Relaxed crystal structures

BaSrTi2O6 (I4mm), relaxed in r2SCAN:
{"group": "I4mm", "cell": {"a": 5.574, "c": 8.021}, "sites": [["Ba", "2a", 0, 0, 0], ["Sr", "2a", 0, 0, 0.4944], ["Ti", "4b", 0, 0.5, 0.2428], ["O", "4b", 0, 0.5, 0.0125], ["O", "8c", 0.2489, 0.2489, 0.2593]]}

BaSm2Te4 (Pnma), relaxed in r2SCAN:
{"group": "Pnma", "cell": {"a": 13.906, "b": 4.548, "c": 16.497}, "sites": [["Ba", "4c", 0.2395, 0.25, 0.1679], ["Sm", "4c", 0.0618, 0.25, 0.3907], ["Sm", "4c", 0.0814, 0.25, 0.9029], ["Te", "4c", 0.0901, 0.25, 0.5778], ["Te", "4c", 0.2948, 0.25, 0.8337], ["Te", "4c", 0.3709, 0.25, 0.5293], ["Te", "4c", 0.4735, 0.25, 0.2839]]}

BaTm2Te4 (Pnma), relaxed in r2SCAN:
{"group": "Pnma", "cell": {"a": 13.698, "b": 4.43, "c": 16.102}, "sites": [["Ba", "4c", 0.2384, 0.25, 0.1696], ["Tm", "4c", 0.0574, 0.25, 0.39], ["Tm", "4c", 0.0817, 0.25, 0.9035], ["Te", "4c", 0.09, 0.25, 0.575], ["Te", "4c", 0.2964, 0.25, 0.8423], ["Te", "4c", 0.3753, 0.25, 0.5284], ["Te", "4c", 0.4717, 0.25, 0.2844]]}

BaLa2Te4 (Pnma), relaxed in r2SCAN:
{"group": "Pnma", "cell": {"a": 13.367, "b": 4.749, "c": 16.917}, "sites": [["Ba", "4c", 0.2627, 0.25, 0.1593], ["La", "4c", 0.1045, 0.25, 0.4001], ["La", "4c", 0.0619, 0.25, 0.8943], ["Te", "4c", 0.0626, 0.25, 0.5869], ["Te", "4c", 0.2737, 0.25, 0.8116], ["Te", "4c", 0.3465, 0.25, 0.5108], ["Te", "4c", 0.5037, 0.25, 0.2818]]}
